Relaxed surfaces of TaCe6N8 (Fm-3m)

Miller indices refer to the conventional cell with roughly a = 9.8 Å. A slab's termination, or an adsorbate's site, needn't be the most stable one. Unless it was free, the lattice is the bulk crystal's, which may come from another functional.

A (100) slab (18 Ce, 24 N and 3 Ta atoms, net moment 13.4 μB), relaxed in r2SCAN with the first 15 atoms held:
45
Lattice="7.0182 0 0 0 7.0182 0 0 0 28.3274" pbc="T T F"
Ce 3.509 0 12.753
N 1.996 1.996 12.753
N 5.023 1.996 12.753
Ce 0 3.509 12.753
Ta 3.509 3.509 12.753
N 1.996 5.023 12.753
N 5.023 5.023 12.753
N 3.509 3.509 14.893
N 3.509 0 15.234
Ce 1.755 1.755 15.234
Ce 5.264 1.755 15.234
N 0 3.509 15.234
Ce 1.755 5.264 15.234
Ce 5.264 5.264 15.234
N 0 0 15.575
Ce 3.509 0 7.665
Ce 0 3.509 7.665
N 1.478 1.478 7.968
N 5.54 1.478 7.968
N 1.478 5.54 7.968
N 5.54 5.54 7.968
Ta 0 0 8.11
N 0 0 10.028
N 3.509 0 10.097
N 0 3.509 10.097
Ce 1.787 1.787 10.257
Ce 5.232 1.787 10.257
Ce 1.787 5.232 10.257
Ce 5.232 5.232 10.257
N 3.509 3.509 10.623
Ta 0 0 17.744
Ce 3.509 0 17.688
Ce 0 3.509 17.688
N 1.508 1.508 17.803
N 5.51 1.508 17.803
N 1.508 5.51 17.803
N 5.51 5.51 17.803
N 0 0 19.943
N 3.509 0 20.024
N 0 3.509 20.024
Ce 1.775 1.775 20.147
Ce 5.243 1.775 20.147
Ce 1.775 5.243 20.147
Ce 5.243 5.243 20.147
N 3.509 3.509 20.376
